Relaxed surfaces of SrLaMnAlO6 (F-43m)

Miller indices refer to the conventional cell with roughly a = 7.5 Å. A slab's termination, or an adsorbate's site, needn't be the most stable one. Unless it was free, the lattice is the bulk crystal's, which may come from another functional.

A (211) slab (8 Al, 8 La, 8 Mn, 48 O and 8 Sr atoms), relaxed in PBEsol with the first 24 atoms held:
80
Lattice="5.3374 0 0 0 13.0738 0 0 0 27.9704" pbc="T T F"
O 1.338 1.086 12.447
O 3.999 1.086 12.447
O 1.331 7.629 12.442
O 4.007 7.629 12.442
Mn 2.669 0 13.215
O 0 3.272 13.219
Sr 2.669 3.268 13.215
Al 2.669 6.537 13.215
O 0 9.802 13.211
La 2.669 9.805 13.215
O 1.331 5.444 13.987
O 4.007 5.444 13.987
O 1.338 11.987 13.983
O 3.999 11.987 13.983
La 0 1.089 14.756
O 2.669 1.086 14.751
Mn 0 4.358 14.756
Sr 0 7.626 14.756
O 2.669 7.629 14.76
Al 0 10.895 14.756
O 1.331 3.272 15.524
O 4.007 3.272 15.524
O 1.338 9.802 15.528
O 3.999 9.802 15.528
O 5.31 0.994 7.474
O 5.32 7.629 7.547
La 0.158 9.578 8.542
Sr 5.323 3.221 8.591
O 2.449 9.591 8.672
Mn 0.01 12.979 8.701
O 2.688 2.99 8.781
Al 0.006 6.445 8.773
O 4.069 11.856 9.212
O 1.312 5.364 9.26
O 4.014 5.402 9.284
O 1.431 12.091 9.311
Mn 2.67 4.304 10.045
Al 2.685 10.807 10.004
O 5.277 1.176 10.085
La 2.664 1.123 10.238
O 0.043 7.619 10.155
Sr 2.698 7.593 10.16
O 1.338 3.278 10.935
O 4.005 9.777 10.91
O 4.018 3.329 10.956
O 1.307 9.85 10.978
O 2.643 5.475 11.641
Al 5.331 2.202 11.684
La 0.01 5.412 11.713
Mn 0.005 8.731 11.699
Sr 0.002 11.934 11.686
O 2.705 11.998 11.651
Al 2.667 2.178 16.253
O 0.008 5.423 16.331
La 2.664 5.551 16.267
Mn 2.674 8.7 16.286
Sr 2.668 11.989 16.259
O 5.314 11.996 16.308
O 1.348 1.064 17.034
O 1.359 7.595 17.004
O 3.978 7.58 16.992
O 3.994 1.107 17.079
Sr 5.326 3.305 17.782
La 0.008 9.751 17.804
O 2.693 9.777 17.845
Mn 5.332 0.045 17.92
O 2.643 3.206 17.874
Al 0 6.63 17.976
O 1.345 5.499 18.713
O 3.993 5.48 18.695
O 1.323 12.011 18.689
O 3.96 12.093 18.73
La 2.603 1.129 19.224
Mn 2.666 4.436 19.249
O 5.326 7.978 19.193
Al 2.668 10.971 19.226
O 0.101 1.258 19.265
Sr 2.675 7.846 19.627
O 2.68 3.242 20.418
O 2.661 9.935 20.535

A (110) slab (4 Al, 4 La, 4 Mn, 24 O and 4 Sr atoms), relaxed in PBEsol with the first 16 atoms held:
40
Lattice="5.3374 0 0 0 7.5482 0 0 0 26.3222" pbc="T T F"
Al 2.669 0 11.827
Sr 0 1.887 11.827
O 2.669 1.892 11.827
Mn 2.669 3.774 11.827
La 0 5.661 11.827
O 2.669 5.656 11.827
O 1.331 0 13.165
O 4.007 0 13.165
O 1.338 3.774 13.157
O 3.999 3.774 13.157
Mn 0 0 14.495
O 0 1.882 14.495
La 2.669 1.887 14.495
Al 0 3.774 14.495
O 0 5.666 14.495
Sr 2.669 5.661 14.495
O 1.601 0.064 8.098
O 3.739 3.641 8.111
O 0.06 1.878 9.107
La 2.728 1.921 9.141
Sr 2.711 5.637 9.062
O 0.036 5.657 9.098
Al 5.152 3.779 9.21
Mn 0.243 7.546 9.189
O 3.888 0.009 10.313
O 1.424 3.771 10.31
O 4.109 3.805 10.68
O 1.18 7.504 10.682
O 3.897 0.031 15.642
O 1.489 3.729 15.64
O 4.118 3.783 16.009
O 1.245 7.544 16.013
Al 2.854 0.003 17.112
Mn 2.426 3.771 17.133
O 2.634 1.883 17.224
O 2.609 5.651 17.216
La 5.278 5.694 17.182
Sr 5.294 1.862 17.26
O 1.067 3.837 18.224
O 4.267 7.414 18.211

A (310) slab (10 Al, 10 La, 10 Mn, 60 O and 10 Sr atoms), relaxed in PBEsol with the first 36 atoms held:
100
Lattice="7.5482 0 0 0 11.9347 0 0 0 27.5714" pbc="T T F"
La 1.887 0 11.995
Sr 5.661 0 11.995
Al 0 5.967 11.995
O 1.892 5.967 11.995
Mn 3.774 5.967 11.995
O 5.656 5.967 11.995
O 0 1.792 12.587
O 3.774 1.789 12.597
O 0 7.763 12.594
O 3.774 7.753 12.591
Sr 1.887 3.58 13.189
La 5.661 3.58 13.189
Mn 0 9.548 13.189
O 1.882 9.548 13.189
Al 3.774 9.548 13.189
O 5.666 9.548 13.189
O 0 5.369 13.791
O 3.774 5.372 13.781
O 0 11.333 13.784
O 3.774 11.343 13.787
Al 0 1.193 14.382
O 1.892 1.193 14.382
Mn 3.774 1.193 14.382
O 5.656 1.193 14.382
La 1.887 7.161 14.382
Sr 5.661 7.161 14.382
O 0 2.989 14.981
O 3.774 2.979 14.977
O 3.774 8.949 14.984
O 0 8.953 14.974
Mn 0 4.774 15.576
O 1.882 4.774 15.576
Al 3.774 4.774 15.576
O 5.666 4.774 15.576
Sr 1.887 10.741 15.576
La 5.661 10.741 15.576
O 3.846 11.708 7.917
O 0.04 5.441 7.967
O 2.04 6.971 8.328
O 5.561 7.064 8.373
Mn 7.51 7.088 8.481
Sr 1.965 1.219 8.556
Al 3.773 7.378 8.609
La 5.497 1.216 8.664
O 0.009 2.901 8.971
O 3.773 2.99 8.955
O 7.491 8.939 9.047
O 3.823 9.032 9.09
Sr 5.689 4.761 9.543
Mn 3.763 10.81 9.493
La 1.778 4.793 9.559
O 1.852 10.884 9.599
O 5.704 10.887 9.572
Al 0.014 10.624 9.696
O 7.533 0.585 10.045
O 3.771 6.465 10.172
O 0.02 6.64 10.212
O 3.766 0.635 10.286
Mn 0.005 2.388 10.736
O 1.867 2.38 10.788
O 5.666 2.392 10.795
Al 3.745 2.454 10.803
Sr 1.892 8.418 10.761
La 5.655 8.446 10.769
O 0.004 4.199 11.307
O 3.786 4.183 11.438
O 3.781 10.165 11.39
O 7.546 10.164 11.433
O 3.772 0.578 16.138
O 0.011 6.558 16.133
O 0.007 0.577 16.182
O 3.778 6.542 16.264
La 1.881 2.296 16.803
Sr 5.666 2.324 16.81
O 1.892 8.349 16.776
Al 7.52 8.287 16.768
Mn 3.779 8.353 16.835
O 5.641 8.361 16.783
O 7.54 10.106 17.286
O 3.794 4.101 17.359
O 7.546 4.276 17.399
O 3.759 10.156 17.526
Al 3.788 0.118 17.875
La 5.552 5.948 18.012
Sr 1.915 5.979 18.029
O 1.931 11.789 18
O 5.626 11.792 17.973
Mn 7.538 11.867 18.078
O 0.05 1.709 18.482
O 3.717 1.802 18.524
O 0 7.751 18.616
O 3.783 7.842 18.6
La 1.724 9.525 18.907
Al 0 3.364 18.963
Sr 5.74 9.522 19.015
Mn 3.738 3.654 19.09
O 1.788 3.678 19.199
O 5.814 3.77 19.242
O 3.816 5.3 19.605
O 0.072 10.967 19.654

A (100) slab (4 Al, 4 La, 4 Mn, 24 O and 4 Sr atoms), relaxed in PBEsol with the first 20 atoms held:
40
Lattice="5.3374 0 0 0 5.3374 0 0 0 28.8546" pbc="T T F"
O 0 0 11.594
Sr 2.669 0 11.599
La 0 2.669 11.599
O 2.669 2.669 11.605
Al 0 0 13.486
O 1.338 1.338 13.486
O 3.999 1.338 13.486
Mn 2.669 2.669 13.486
O 1.338 3.999 13.486
O 3.999 3.999 13.486
O 0 0 15.379
La 2.669 0 15.373
Sr 0 2.669 15.373
O 2.669 2.669 15.368
Mn 0 0 17.26
O 1.331 1.331 17.26
O 4.007 1.331 17.26
Al 2.669 2.669 17.26
O 1.331 4.007 17.26
O 4.007 4.007 17.26
O 2.669 2.669 7.739
O 0 0 7.757
Sr 0 2.669 7.928
La 2.669 0 8.063
Mn 0 0 9.69
O 1.342 1.33 9.671
O 3.995 1.33 9.671
Al 2.669 2.669 9.685
O 1.342 4.007 9.671
O 3.995 4.007 9.671
O 0 0 19.113
Sr 2.669 0 19.239
O 2.669 2.669 19.163
La 0 2.669 19.28
Al 0 0 20.945
Mn 2.669 2.669 20.947
O 1.325 1.362 21.004
O 4.013 1.362 21.004
O 1.325 3.975 21.004
O 4.013 3.975 21.004
